Relaxed structures from a DFT study of a Si vacancy near the interface of pseudomorphic Si0.75Ge0.25 on Si(001)

They can include metastable forms and reference structures, such as a clean host or a free molecule. Learned potentials proposed many of the starting structures, and made any amorphous part.

A periodic cell (Ge30Si209, charge -3, net moment 1 μB), relaxed in r2SCAN:
239
Lattice="12.174 0 0 0 12.174 0 0 0 32.9198" pbc="T T T"
Si 7.915 0.599 0.694
Si 11.563 1.854 0.699
Si 3.038 3.032 0.718
Si 6.679 4.287 0.697
Ge 10.343 5.474 0.722
Si 1.829 6.683 0.717
Si 5.469 7.925 0.714
Ge 9.12 9.134 0.72
Ge 0.629 10.308 0.698
Si 4.269 11.564 0.722
Ge 0.012 0.025 2.096
Si 3.66 1.214 2.09
Ge 7.31 2.443 2.092
Si 10.969 3.632 2.115
Si 2.406 4.848 2.072
Si 6.104 6.107 2.066
Si 9.748 7.308 2.13
Si 1.229 8.477 2.118
Si 4.855 9.737 2.097
Si 8.472 10.978 2.096
Si 1.865 0.608 3.477
Si 5.47 1.797 3.473
Si 9.165 3.029 3.488
Si 0.603 4.273 3.472
Ge 4.248 5.495 3.453
Si 7.91 6.709 3.451
Si 11.578 7.892 3.487
Si 3.038 9.133 3.478
Si 6.671 10.351 3.471
Ge 10.306 11.566 3.507
Si 7.295 8.516 4.806
Si 10.97 9.707 4.841
Si 2.463 10.97 4.837
Si 6.09 0.001 4.851
Si 9.722 1.241 4.905
Ge 1.21 2.43 4.882
Ge 4.869 3.623 4.893
Ge 8.531 4.876 4.868
Si 0.003 6.076 4.87
Si 3.612 7.318 4.857
Si 7.893 0.634 6.237
Si 1.821 6.682 6.242
Ge 5.481 7.882 6.224
Ge 9.135 9.08 6.221
Ge 0.615 10.365 6.237
Si 4.261 11.611 6.211
Si 11.535 1.821 6.287
Si 3.028 3.046 6.301
Si 6.708 4.248 6.281
Si 10.382 5.463 6.269
Si 3.654 1.216 7.633
Si 7.306 2.429 7.636
Si 2.428 4.876 7.64
Si 6.081 6.048 7.644
Si 9.724 7.248 7.638
Si 1.207 8.501 7.601
Ge 4.882 9.787 7.617
Ge 8.54 10.973 7.641
Si 12.172 0.022 7.665
Si 10.957 3.646 7.654
Si 1.832 0.628 9.01
Si 5.477 1.841 8.991
Si 9.126 3.029 9.016
Si 0.609 4.264 9.019
Si 4.261 5.441 9.007
Si 7.908 6.646 8.994
Ge 11.559 7.908 9.025
Ge 3.006 9.146 9.015
Si 6.71 10.347 9.027
Si 10.377 11.572 9.057
Ge 6.111 0.017 10.402
Si 9.731 1.217 10.399
Si 1.265 2.457 10.378
Si 4.871 3.628 10.387
Si 8.477 4.837 10.377
Si 0.037 6.072 10.414
Ge 3.653 7.274 10.418
Ge 7.295 8.488 10.404
Si 10.956 9.749 10.443
Si 2.383 10.987 10.4
Si 7.938 0.644 11.816
Ge 11.603 1.806 11.768
Si 3.044 3.095 11.781
Si 6.66 4.298 11.772
Ge 10.319 5.504 11.752
Si 1.84 6.613 11.824
Si 5.496 7.804 11.832
Si 9.124 9.146 11.799
Si 0.623 10.316 11.801
Ge 4.222 11.57 11.809
Si 7.305 2.491 13.137
Si 1.26 8.475 13.142
Si 3.632 1.274 13.159
Ge 11.03 3.687 13.21
Si 2.76 4.948 13.217
Si 5.796 5.945 13.235
Si 9.627 7.307 13.169
Ge 4.861 9.662 13.197
Si 8.514 10.97 13.164
Si 0.026 12.129 13.174
Si 1.86 0.548 14.526
Si 9.109 3.104 14.529
Si 0.819 4.301 14.47
Si 7.748 6.662 14.48
Ge 11.535 7.911 14.503
Si 10.353 11.555 14.517
Ge 5.426 2.021 14.579
Si 3.066 8.923 14.61
Si 6.699 10.382 14.558
Si 4.747 4.064 15.829
Si 6.054 0.058 15.89
Ge 9.719 1.237 15.896
Ge 1.273 2.433 15.903
Si 8.474 4.91 15.898
Ge 0.062 6.049 15.92
Si 3.765 6.966 15.857
Si 7.273 8.511 15.89
Si 10.944 9.755 15.911
Si 2.462 10.862 15.872
Si 6.634 4.291 17.244
Si 5.439 7.894 17.248
Si 9.111 9.12 17.249
Si 7.867 0.612 17.281
Si 11.576 1.845 17.281
Si 3.127 3.103 17.268
Si 10.327 5.468 17.254
Si 1.913 6.705 17.29
Si 0.617 10.347 17.255
Si 4.251 11.56 17.252
Si 0.007 0.003 18.62
Si 3.66 1.233 18.607
Si 7.279 2.465 18.612
Si 10.942 3.66 18.636
Si 6.103 6.109 18.641
Si 9.745 7.304 18.62
Si 1.23 8.522 18.624
Si 4.871 9.734 18.613
Si 8.506 10.951 18.619
Si 2.428 4.867 18.66
Si 1.835 0.621 19.978
Si 5.476 1.827 19.988
Si 9.113 3.044 19.985
Si 0.597 4.267 20.003
Si 4.269 5.487 19.997
Si 7.924 6.705 19.999
Si 11.572 7.918 19.982
Si 3.047 9.144 19.988
Si 6.687 10.346 19.989
Si 10.344 11.565 19.974
Si 9.734 1.216 21.344
Si 10.954 9.742 21.345
Si 2.438 10.969 21.349
Si 6.09 0.003 21.351
Si 1.211 2.435 21.352
Si 4.87 3.655 21.354
Si 8.523 4.872 21.355
Si 12.168 6.096 21.358
Si 3.653 7.314 21.354
Si 7.308 8.529 21.358
Si 7.914 0.609 22.715
Si 11.56 1.824 22.712
Si 3.041 3.048 22.712
Si 6.696 4.262 22.716
Si 10.346 5.482 22.72
Si 1.826 6.704 22.715
Si 5.479 7.918 22.717
Si 9.132 9.139 22.719
Si 0.608 10.354 22.708
Si 4.262 11.573 22.714
Si 12.171 0.001 24.078
Si 3.651 1.223 24.076
Si 7.307 2.436 24.078
Si 10.957 3.652 24.078
Si 2.433 4.874 24.075
Si 6.086 6.089 24.077
Si 9.737 7.308 24.08
Si 1.214 8.528 24.076
Si 4.87 9.745 24.077
Si 8.522 10.962 24.083
Si 1.825 0.613 25.439
Si 5.479 1.828 25.438
Si 9.132 3.044 25.442
Si 0.609 4.264 25.44
Si 4.26 5.48 25.438
Si 7.912 6.697 25.442
Si 11.564 7.917 25.441
Si 3.042 9.136 25.437
Si 6.695 10.351 25.443
Si 10.348 11.569 25.446
Si 6.084 0.002 26.804
Si 9.74 1.22 26.809
Si 1.218 2.439 26.804
Si 4.869 3.653 26.8
Si 8.52 4.868 26.803
Si 12.172 6.089 26.804
Si 3.65 7.308 26.798
Si 7.304 8.523 26.804
Si 10.956 9.741 26.806
Si 2.434 10.961 26.802
Si 7.91 0.61 28.167
Si 11.567 1.832 28.17
Si 3.046 3.047 28.166
Si 6.692 4.259 28.167
Si 10.345 5.476 28.166
Si 1.827 6.7 28.164
Si 5.477 7.911 28.161
Si 9.129 9.133 28.168
Si 0.611 10.351 28.165
Si 4.258 11.569 28.168
Si 0.004 0.003 29.529
Si 3.652 1.222 29.533
Si 7.298 2.433 29.533
Si 10.956 3.655 29.538
Si 2.436 4.874 29.527
Si 6.078 6.084 29.527
Si 9.733 7.301 29.526
Si 1.22 8.525 29.529
Si 4.87 9.736 29.523
Si 8.52 10.96 29.532
Si 1.828 0.61 30.896
Si 5.474 1.828 30.904
Si 9.124 3.041 30.895
Si 0.616 4.265 30.893
Si 4.256 5.48 30.9
Si 7.902 6.697 30.886
Si 11.563 7.908 30.88
Si 3.052 9.126 30.892
Si 6.691 10.35 30.89
Si 10.351 11.574 30.888
Si 8.494 4.866 32.243
Si 7.274 8.514 32.246
Si 10.953 9.735 32.224
Si 2.472 10.96 32.245
Si 9.742 1.219 32.263
Si 1.22 2.438 32.259
Si 4.856 3.653 32.269
Si 0.018 6.096 32.25
Si 3.649 7.303 32.271
Si 6.086 12.171 32.263

A periodic cell (Ge30Si209, charge -2), relaxed in r2SCAN:
239
Lattice="12.174 0 0 0 12.174 0 0 0 32.9198" pbc="T T T"
Si 7.922 0.603 0.702
Si 11.57 1.856 0.704
Si 3.045 3.035 0.721
Si 6.69 4.292 0.704
Ge 10.353 5.481 0.729
Si 1.837 6.686 0.72
Si 5.479 7.927 0.721
Ge 9.13 9.14 0.729
Ge 0.636 10.311 0.703
Si 4.278 11.566 0.729
Ge 0.027 0.031 2.104
Si 3.673 1.22 2.095
Ge 7.327 2.452 2.103
Si 10.984 3.639 2.121
Si 2.423 4.855 2.078
Si 6.125 6.114 2.078
Si 9.769 7.318 2.142
Si 1.245 8.484 2.125
Si 4.875 9.742 2.109
Si 8.488 10.986 2.108
Si 1.879 0.616 3.487
Si 5.486 1.805 3.48
Si 9.184 3.04 3.502
Si 0.621 4.281 3.479
Ge 4.267 5.502 3.461
Si 7.934 6.716 3.467
Si 11.601 7.907 3.505
Si 3.057 9.139 3.488
Si 6.693 10.354 3.489
Ge 10.325 11.578 3.521
Si 7.331 8.522 4.831
Si 2.485 10.98 4.847
Si 6.11 0.013 4.86
Si 9.753 1.259 4.922
Ge 1.235 2.444 4.893
Ge 4.893 3.633 4.903
Ge 8.565 4.888 4.891
Si 0.032 6.085 4.882
Si 3.639 7.325 4.869
Si 11.001 9.729 4.864
Si 7.916 0.651 6.241
Ge 5.51 7.888 6.239
Si 4.281 11.623 6.221
Si 11.569 1.845 6.311
Si 3.054 3.062 6.314
Si 6.734 4.261 6.293
Si 10.423 5.472 6.295
Si 1.849 6.69 6.255
Ge 9.18 9.083 6.253
Ge 0.645 10.395 6.267
Si 3.682 1.232 7.645
Si 7.339 2.445 7.646
Si 1.23 8.511 7.608
Ge 4.905 9.798 7.623
Ge 8.572 10.996 7.642
Si 0.051 0.069 7.705
Si 11.018 3.669 7.698
Si 2.463 4.89 7.664
Si 6.11 6.056 7.665
Si 9.788 7.251 7.681
Si 5.504 1.858 8.995
Si 9.166 3.041 9.023
Si 4.292 5.452 9.037
Si 7.95 6.651 9.007
Ge 3.024 9.154 9.014
Si 6.739 10.366 9.02
Si 1.884 0.7 9.075
Si 0.676 4.29 9.088
Ge 11.637 7.89 9.091
Si 10.41 11.597 9.056
Ge 6.14 0.033 10.398
Si 9.788 1.241 10.41
Si 4.894 3.626 10.412
Si 8.548 4.849 10.391
Ge 3.645 7.286 10.436
Ge 7.329 8.509 10.39
Si 10.974 9.767 10.43
Si 2.398 10.999 10.387
Si 1.395 2.549 10.508
Si 0.187 6.084 10.54
Si 6.715 4.276 11.749
Si 7.981 0.646 11.803
Ge 11.662 1.851 11.784
Ge 10.394 5.515 11.769
Si 5.509 7.844 11.785
Si 9.147 9.155 11.788
Si 0.617 10.357 11.782
Ge 4.236 11.57 11.78
Si 3.175 3.26 11.991
Si 2.015 6.571 12.04
Si 3.655 1.26 13.132
Si 7.369 2.481 13.134
Si 5.791 5.951 13.132
Si 9.614 7.302 13.149
Si 1.22 8.514 13.105
Ge 11.159 3.735 13.245
Ge 4.848 9.673 13.178
Si 8.524 10.966 13.155
Si 0.031 12.153 13.173
Si 3.35 5.176 13.865
Si 1.854 0.602 14.517
Ge 5.498 1.839 14.539
Si 9.181 3.108 14.521
Si 0.978 4.38 14.547
Si 7.718 6.632 14.453
Ge 11.51 7.916 14.495
Si 6.703 10.336 14.533
Si 10.353 11.557 14.51
Si 2.969 9.086 14.564
Si 4.653 3.772 15.688
Si 3.511 7.091 15.682
Ge 9.701 1.223 15.893
Ge 1.21 2.436 15.917
Si 8.431 4.881 15.867
Ge 12.152 6.047 15.93
Si 7.236 8.467 15.858
Si 10.909 9.749 15.902
Si 2.409 10.945 15.884
Si 6.068 12.135 15.903
Si 6.531 4.263 17.126
Si 5.338 7.818 17.115
Si 9.067 9.101 17.231
Si 7.851 0.587 17.277
Si 11.533 1.823 17.293
Si 3.076 3.025 17.271
Si 10.252 5.458 17.254
Si 1.821 6.717 17.277
Si 0.574 10.349 17.253
Si 4.227 11.54 17.253
Si 4.812 9.664 18.549
Si 3.635 1.196 18.628
Si 7.212 2.46 18.553
Si 10.897 3.65 18.625
Si 2.407 4.857 18.609
Si 6.021 6.071 18.554
Si 9.694 7.295 18.613
Si 1.187 8.527 18.628
Si 8.475 10.925 18.614
Si 12.138 12.162 18.631
Si 9.051 3.036 19.948
Si 7.848 6.682 19.944
Si 6.633 10.301 19.943
Si 1.799 0.597 19.982
Si 5.451 1.811 19.982
Si 0.572 4.258 19.968
Si 4.228 5.468 19.969
Si 11.527 7.906 19.973
Si 3.014 9.126 19.979
Si 10.305 11.541 19.978
Si 9.685 1.209 21.319
Si 1.181 2.43 21.334
Si 4.839 3.644 21.337
Si 8.472 4.864 21.321
Si 12.142 6.081 21.337
Si 3.622 7.294 21.337
Si 7.26 8.501 21.329
Si 10.921 9.724 21.346
Si 2.411 10.95 21.347
Si 6.057 12.143 21.322
Si 7.878 0.583 22.695
Si 11.522 1.818 22.686
Si 3.011 3.039 22.699
Si 6.663 4.251 22.703
Si 10.308 5.468 22.688
Si 1.796 6.689 22.702
Si 5.445 7.902 22.705
Si 9.091 9.114 22.699
Si 0.58 10.337 22.703
Si 4.237 11.56 22.705
Si 3.628 1.215 24.065
Si 7.278 2.419 24.059
Si 10.926 3.645 24.057
Si 2.409 4.864 24.066
Si 6.062 6.078 24.07
Si 9.711 7.292 24.063
Si 1.193 8.515 24.07
Si 4.847 9.733 24.068
Si 8.497 10.943 24.068
Si 12.144 12.17 24.059
Si 1.8 0.606 25.425
Si 5.456 1.82 25.43
Si 9.106 3.031 25.426
Si 0.582 4.255 25.426
Si 4.237 5.472 25.432
Si 7.891 6.685 25.433
Si 11.54 7.904 25.429
Si 3.022 9.127 25.432
Si 6.673 10.34 25.435
Si 10.326 11.557 25.431
Si 9.724 1.212 26.798
Si 1.201 2.434 26.794
Si 4.855 3.648 26.796
Si 8.504 4.858 26.795
Si 12.156 6.081 26.797
Si 3.637 7.302 26.794
Si 7.292 8.515 26.797
Si 10.942 9.733 26.796
Si 2.418 10.958 26.793
Si 6.07 12.17 26.797
Si 7.897 0.605 28.162
Si 11.554 1.825 28.163
Si 3.032 3.042 28.16
Si 6.68 4.254 28.164
Si 10.331 5.468 28.16
Si 1.814 6.694 28.159
Si 5.467 7.907 28.158
Si 9.119 9.128 28.163
Si 0.599 10.345 28.159
Si 4.245 11.564 28.163
Si 0 -0.001 29.525
Si 3.646 1.22 29.531
Si 7.294 2.43 29.532
Si 10.951 3.651 29.535
Si 2.432 4.872 29.525
Si 6.075 6.083 29.527
Si 9.729 7.299 29.522
Si 1.216 8.523 29.526
Si 4.867 9.735 29.52
Si 8.516 10.958 29.529
Si 1.826 0.608 30.897
Si 5.472 1.827 30.905
Si 9.122 3.04 30.896
Si 0.613 4.264 30.893
Si 4.254 5.479 30.901
Si 7.901 6.697 30.887
Si 11.561 7.907 30.88
Si 3.052 9.124 30.891
Si 6.689 10.35 30.891
Si 10.349 11.572 30.888
Si 8.502 4.871 32.248
Si 10.958 9.737 32.229
Si 2.479 10.961 32.249
Si 6.091 -0.001 32.267
Si 9.747 1.22 32.267
Si 1.224 2.439 32.261
Si 4.863 3.657 32.272
Si 0.024 6.099 32.252
Si 3.656 7.306 32.275
Si 7.282 8.518 32.252

A periodic cell (Ge30Si209, charge -2), relaxed in r2SCAN:
239
Lattice="12.174 0 0 0 12.174 0 0 0 32.9198" pbc="T T T"
Si 7.911 0.61 0.7
Si 11.56 1.865 0.704
Si 3.034 3.044 0.721
Si 6.677 4.298 0.7
Ge 10.341 5.489 0.727
Si 1.826 6.697 0.722
Si 5.465 7.938 0.719
Ge 9.117 9.147 0.727
Ge 0.623 10.322 0.705
Si 4.263 11.578 0.727
Ge 0.006 0.041 2.108
Si 3.651 1.231 2.098
Ge 7.305 2.457 2.099
Si 10.966 3.648 2.121
Si 2.404 4.865 2.077
Si 6.102 6.122 2.071
Si 9.748 7.326 2.138
Si 1.227 8.496 2.127
Si 4.851 9.754 2.105
Si 8.467 10.993 2.106
Si 1.853 0.635 3.493
Si 5.461 1.819 3.481
Si 9.157 3.052 3.495
Si 0.599 4.296 3.481
Ge 4.243 5.519 3.46
Si 7.905 6.731 3.457
Si 11.576 7.92 3.502
Si 3.033 9.162 3.491
Si 6.662 10.376 3.484
Ge 10.297 11.59 3.522
Si 7.286 8.54 4.813
Si 6.076 0.03 4.867
Si 9.708 1.27 4.92
Ge 1.197 2.461 4.902
Ge 4.862 3.649 4.901
Ge 8.525 4.901 4.877
Si 0.001 6.101 4.882
Si 3.606 7.344 4.867
Si 10.97 9.738 4.863
Si 2.458 11.004 4.858
Ge 5.471 7.915 6.236
Ge 9.123 9.11 6.228
Si 4.251 11.653 6.242
Si 7.871 0.68 6.255
Si 11.514 1.86 6.308
Si 3.022 3.083 6.314
Si 6.697 4.285 6.292
Si 10.375 5.491 6.277
Si 1.816 6.716 6.256
Ge 0.613 10.41 6.268
Si 9.712 7.276 7.641
Si 1.206 8.536 7.621
Ge 4.87 9.818 7.635
Ge 8.528 11.012 7.635
Si 12.171 0.081 7.696
Si 3.65 1.271 7.667
Si 7.283 2.479 7.665
Si 10.929 3.683 7.685
Si 2.421 4.911 7.658
Si 6.066 6.082 7.659
Si 5.457 1.92 9.045
Si 0.599 4.295 9.029
Si 4.247 5.486 9.035
Si 7.896 6.68 9.003
Ge 11.541 7.946 9.024
Ge 3.001 9.177 9.049
Si 6.705 10.396 9.029
Si 1.832 0.703 9.056
Si 9.086 3.086 9.061
Si 10.356 11.618 9.054
Ge 6.105 0.07 10.405
Si 9.711 1.253 10.407
Si 8.415 4.898 10.44
Si 0.009 6.102 10.398
Ge 7.308 8.538 10.391
Si 10.943 9.798 10.43
Si 2.377 11.039 10.41
Si 1.271 2.541 10.451
Si 4.841 3.712 10.472
Ge 3.65 7.303 10.467
Si 7.921 0.689 11.831
Ge 11.582 1.826 11.772
Ge 10.306 5.532 11.752
Si 1.777 6.672 11.823
Si 5.52 7.906 11.831
Si 9.13 9.189 11.798
Si 0.601 10.366 11.785
Ge 4.215 11.649 11.806
Si 3.029 3.225 11.913
Si 6.593 4.405 11.899
Si 1.259 8.544 13.118
Si 3.595 1.323 13.186
Si 7.264 2.531 13.165
Ge 10.935 3.676 13.196
Si 9.703 7.359 13.157
Ge 4.855 9.746 13.185
Si 8.509 11.005 13.17
Si 0.011 12.151 13.176
Si 2.529 5.087 13.388
Si 5.892 6.196 13.39
Si 1.859 0.496 14.533
Si 0.65 4.251 14.507
Si 7.891 6.747 14.511
Ge 11.585 7.922 14.509
Si 3.123 8.797 14.532
Si 10.353 11.556 14.524
Ge 5.4 2.031 14.593
Si 9.067 3.099 14.552
Si 6.703 10.404 14.56
Si 3.951 6.403 15.254
Si 2.496 10.76 15.834
Si 6.05 0.068 15.907
Ge 9.714 1.229 15.905
Ge 1.256 2.387 15.907
Si 8.479 4.919 15.911
Ge 0.029 6.034 15.949
Si 7.306 8.543 15.914
Si 10.963 9.751 15.91
Si 4.759 4.003 15.96
Si 5.404 7.706 17.04
Si 2.067 6.574 17.076
Si 0.658 10.291 17.235
Si 4.258 11.484 17.232
Si 7.875 0.586 17.291
Si 11.576 1.803 17.295
Si 3.099 3.027 17.305
Si 6.678 4.262 17.29
Si 10.315 5.45 17.281
Si 9.143 9.12 17.261
Si 1.317 8.396 18.496
Si 4.875 9.58 18.488
Si 3.664 1.15 18.605
Si 7.302 2.424 18.631
Si 10.952 3.631 18.643
Si 2.428 4.841 18.634
Si 6.114 6.099 18.622
Si 9.75 7.29 18.629
Si 8.519 10.927 18.627
Si 0.025 12.121 18.609
Si 11.638 7.867 19.915
Si 3.067 9.077 19.922
Si 6.667 10.263 19.921
Si 1.838 0.574 19.978
Si 5.478 1.782 19.979
Si 9.13 3.011 19.997
Si 0.612 4.239 19.997
Si 4.277 5.452 19.969
Si 7.927 6.683 19.998
Si 10.362 11.529 19.972
Si 9.753 1.179 21.344
Si 1.222 2.403 21.342
Si 4.874 3.623 21.334
Si 0.007 6.068 21.344
Si 3.663 7.276 21.33
Si 7.313 8.501 21.348
Si 10.994 9.689 21.305
Si 2.453 10.903 21.309
Si 6.088 12.108 21.306
Si 8.53 4.848 21.351
Si 7.914 0.56 22.683
Si 11.573 1.798 22.709
Si 3.049 3.021 22.701
Si 6.699 4.231 22.703
Si 10.356 5.46 22.709
Si 1.837 6.677 22.701
Si 5.482 7.888 22.703
Si 9.157 9.105 22.686
Si 0.626 10.317 22.687
Si 4.266 11.53 22.687
Si 3.659 1.189 24.055
Si 7.31 2.397 24.053
Si 10.966 3.631 24.069
Si 2.44 4.85 24.065
Si 6.09 6.062 24.066
Si 9.744 7.285 24.069
Si 1.224 8.501 24.067
Si 4.876 9.716 24.066
Si 8.541 10.928 24.061
Si 0.013 12.143 24.062
Si 1.834 0.591 25.427
Si 5.483 1.803 25.422
Si 9.132 3.019 25.423
Si 0.615 4.247 25.433
Si 4.263 5.461 25.431
Si 7.915 6.678 25.43
Si 11.569 7.899 25.433
Si 3.048 9.117 25.431
Si 6.706 10.327 25.425
Si 10.358 11.548 25.431
Si 9.747 1.204 26.797
Si 1.224 2.421 26.795
Si 4.874 3.633 26.789
Si 8.522 4.848 26.791
Si 0.002 6.074 26.799
Si 3.654 7.291 26.793
Si 7.309 8.506 26.796
Si 10.961 9.726 26.8
Si 2.441 10.945 26.796
Si 6.093 12.156 26.791
Si 7.914 0.6 28.159
Si 11.571 1.822 28.163
Si 3.049 3.036 28.16
Si 6.694 4.248 28.159
Si 10.345 5.465 28.159
Si 1.828 6.691 28.16
Si 5.479 7.903 28.156
Si 9.131 9.124 28.163
Si 0.613 10.343 28.161
Si 4.264 11.558 28.161
Si 3.656 1.215 29.529
Si 7.302 2.426 29.528
Si 10.958 3.648 29.534
Si 2.439 4.867 29.523
Si 6.08 6.077 29.523
Si 9.734 7.294 29.522
Si 1.222 8.52 29.527
Si 4.873 9.73 29.52
Si 8.522 10.954 29.529
Si 0.006 12.171 29.526
Si 1.828 0.612 30.895
Si 5.475 1.828 30.902
Si 9.124 3.042 30.894
Si 0.615 4.267 30.893
Si 4.255 5.482 30.899
Si 7.901 6.697 30.885
Si 11.562 7.91 30.88
Si 3.052 9.128 30.892
Si 6.69 10.351 30.891
Si 10.351 11.575 30.888
Si 8.495 4.871 32.246
Si 7.274 8.52 32.25
Si 10.951 9.74 32.228
Si 2.47 10.965 32.248
Si 6.084 0.001 32.266
Si 9.741 1.223 32.266
Si 1.219 2.442 32.261
Si 4.856 3.658 32.269
Si 0.018 6.103 32.253
Si 3.648 7.309 32.273

A periodic cell (Ge30Si209, charge -1, net moment 1 μB), relaxed in r2SCAN:
239
Lattice="12.174 0 0 0 12.174 0 0 0 32.9198" pbc="T T T"
Si 7.918 0.59 0.696
Si 11.567 1.845 0.701
Si 3.041 3.023 0.72
Si 6.683 4.278 0.699
Ge 10.345 5.464 0.724
Si 1.831 6.676 0.717
Si 5.471 7.917 0.713
Ge 9.123 9.126 0.721
Ge 0.631 10.301 0.698
Si 4.272 11.556 0.722
Ge 0.017 0.015 2.098
Si 3.664 1.204 2.091
Ge 7.312 2.432 2.095
Si 10.969 3.62 2.119
Si 2.409 4.84 2.072
Si 6.107 6.098 2.066
Si 9.751 7.298 2.129
Si 1.232 8.47 2.117
Si 4.86 9.728 2.097
Si 8.477 10.967 2.098
Si 1.87 0.592 3.479
Si 5.475 1.779 3.477
Si 9.165 3.01 3.495
Si 0.607 4.259 3.473
Ge 4.253 5.48 3.453
Si 7.913 6.694 3.451
Si 11.583 7.879 3.487
Si 3.044 9.119 3.477
Si 6.675 10.336 3.473
Ge 10.313 11.551 3.509
Si 7.299 8.499 4.808
Si 10.978 9.691 4.844
Si 2.471 10.954 4.841
Si 9.722 1.218 4.914
Ge 1.216 2.415 4.881
Ge 4.873 3.607 4.892
Ge 8.533 4.86 4.869
Si 0.008 6.061 4.87
Si 3.616 7.303 4.856
Si 6.094 12.155 4.858
Si 1.827 6.662 6.241
Ge 5.484 7.861 6.224
Ge 9.14 9.062 6.22
Ge 0.627 10.34 6.241
Si 4.268 11.587 6.221
Si 7.894 0.603 6.253
Si 11.543 1.799 6.283
Si 3.035 3.024 6.3
Si 6.712 4.226 6.282
Si 10.385 5.445 6.266
Si 3.661 1.196 7.637
Si 7.309 2.407 7.641
Si 10.963 3.625 7.645
Si 2.436 4.855 7.638
Si 6.085 6.027 7.643
Si 9.729 7.231 7.635
Si 1.221 8.475 7.609
Ge 4.888 9.758 7.626
Ge 8.537 10.934 7.66
Si 0.002 12.172 7.66
Si 1.838 0.594 9.006
Si 5.482 1.814 9.002
Si 9.138 3.003 9.009
Si 0.615 4.241 9.009
Si 4.267 5.414 9.009
Si 7.912 6.627 8.99
Ge 11.564 7.89 9.023
Ge 3.021 9.11 9.035
Si 6.706 10.294 9.055
Si 10.386 11.546 9.055
Si 9.736 1.19 10.393
Si 1.254 2.426 10.361
Si 4.885 3.61 10.396
Si 8.497 4.82 10.355
Si 0.036 6.045 10.402
Ge 3.677 7.231 10.445
Ge 7.283 8.424 10.449
Si 10.963 9.729 10.443
Si 2.39 10.958 10.404
Ge 6.117 12.157 10.408
Ge 10.322 5.492 11.743
Si 7.948 0.612 11.811
Ge 11.603 1.779 11.765
Si 3.048 3.02 11.758
Si 6.705 4.258 11.759
Si 1.83 6.61 11.818
Si 9.131 9.132 11.797
Si 0.629 10.297 11.807
Ge 4.231 11.526 11.811
Si 5.492 7.711 11.92
Si 7.311 2.454 13.127
Si 3.642 1.232 13.165
Ge 10.977 3.656 13.187
Si 2.536 4.823 13.164
Si 9.676 7.311 13.156
Si 1.271 8.459 13.155
Ge 4.883 9.625 13.215
Si 8.524 10.955 13.165
Si 0.03 12.109 13.178
Si 5.937 5.83 13.338
Si 1.868 0.51 14.527
Si 9.086 3.095 14.535
Si 0.707 4.242 14.51
Si 7.838 6.691 14.503
Ge 11.552 7.912 14.516
Si 10.354 11.552 14.521
Ge 5.4 2.108 14.554
Si 3.093 8.861 14.611
Si 6.7 10.413 14.561
Si 4.731 4.388 15.636
Si 6.041 0.116 15.877
Ge 9.722 1.239 15.898
Ge 1.273 2.399 15.912
Si 8.512 4.928 15.907
Ge 0.052 6.051 15.937
Si 7.28 8.54 15.895
Si 10.947 9.758 15.918
Si 2.475 10.82 15.886
Si 3.76 6.929 15.979
Si 3.149 3.229 17.161
Si 6.606 4.39 17.18
Si 4.251 11.596 17.241
Si 7.855 0.641 17.272
Si 11.57 1.847 17.293
Si 10.335 5.48 17.284
Si 1.869 6.716 17.345
Si 5.464 7.927 17.28
Si 9.111 9.142 17.259
Si 0.614 10.358 17.262
Si 3.671 1.321 18.534
Si 0.006 0.017 18.626
Si 7.236 2.518 18.556
Si 10.944 3.667 18.647
Si 9.741 7.325 18.632
Si 1.215 8.554 18.649
Si 4.865 9.778 18.619
Si 8.5 10.981 18.618
Si 2.417 4.876 18.676
Si 6.111 6.143 18.664
Si 1.85 0.676 19.939
Si 5.466 1.862 19.963
Si 9.08 3.077 19.956
Si 0.589 4.274 20.02
Si 4.264 5.509 20.001
Si 7.93 6.728 20.02
Si 11.562 7.938 19.999
Si 3.047 9.171 19.993
Si 6.688 10.369 19.992
Si 10.338 11.586 19.975
Si 6.082 0.035 21.335
Si 9.712 1.245 21.325
Si 2.443 11.015 21.326
Si 1.21 2.448 21.358
Si 4.866 3.676 21.352
Si 8.521 4.887 21.361
Si 12.166 6.112 21.364
Si 3.651 7.337 21.356
Si 7.304 8.553 21.366
Si 10.945 9.768 21.352
Si 7.905 0.629 22.707
Si 11.545 1.842 22.7
Si 3.039 3.065 22.714
Si 6.692 4.277 22.718
Si 10.345 5.494 22.725
Si 1.825 6.723 22.716
Si 5.476 7.936 22.72
Si 9.129 9.158 22.726
Si 0.611 10.387 22.693
Si 4.261 11.598 22.706
Si 12.16 0.021 24.071
Si 3.649 1.24 24.077
Si 7.303 2.45 24.078
Si 10.956 3.665 24.079
Si 2.432 4.891 24.076
Si 6.084 6.105 24.079
Si 9.734 7.323 24.081
Si 1.214 8.556 24.066
Si 4.866 9.767 24.072
Si 8.515 10.982 24.082
Si 1.818 0.628 25.433
Si 5.477 1.839 25.44
Si 9.13 3.054 25.442
Si 0.609 4.275 25.44
Si 4.259 5.492 25.439
Si 7.911 6.708 25.443
Si 11.565 7.933 25.435
Si 3.04 9.152 25.434
Si 6.69 10.365 25.441
Si 10.344 11.582 25.444
Si 6.081 0.013 26.806
Si 9.738 1.231 26.811
Si 1.217 2.45 26.805
Si 4.868 3.664 26.802
Si 8.518 4.878 26.804
Si 12.172 6.103 26.8
Si 3.648 7.321 26.795
Si 7.301 8.534 26.802
Si 10.953 9.752 26.804
Si 2.429 10.974 26.799
Si 7.909 0.615 28.168
Si 11.568 1.837 28.171
Si 3.046 3.052 28.167
Si 6.693 4.264 28.168
Si 10.346 5.483 28.164
Si 1.827 6.706 28.162
Si 5.476 7.918 28.16
Si 9.128 9.139 28.167
Si 0.609 10.357 28.164
Si 4.255 11.575 28.167
Si 0.004 0.006 29.529
Si 3.651 1.226 29.535
Si 7.299 2.437 29.534
Si 10.957 3.66 29.537
Si 2.436 4.879 29.526
Si 6.078 6.09 29.526
Si 9.732 7.306 29.525
Si 1.219 8.53 29.527
Si 4.869 9.741 29.521
Si 8.52 10.964 29.532
Si 1.829 0.609 30.897
Si 5.476 1.826 30.905
Si 9.126 3.04 30.895
Si 0.618 4.265 30.894
Si 4.257 5.479 30.9
Si 7.903 6.695 30.886
Si 11.564 7.907 30.88
Si 3.053 9.125 30.891
Si 6.691 10.348 30.89
Si 10.352 11.572 30.889
Si 8.496 4.863 32.244
Si 7.276 8.512 32.247
Si 10.954 9.732 32.227
Si 2.473 10.957 32.246
Si 9.744 1.216 32.265
Si 1.221 2.435 32.261
Si 4.858 3.651 32.269
Si 0.019 6.094 32.252
Si 3.65 7.301 32.271
Si 6.088 12.168 32.264
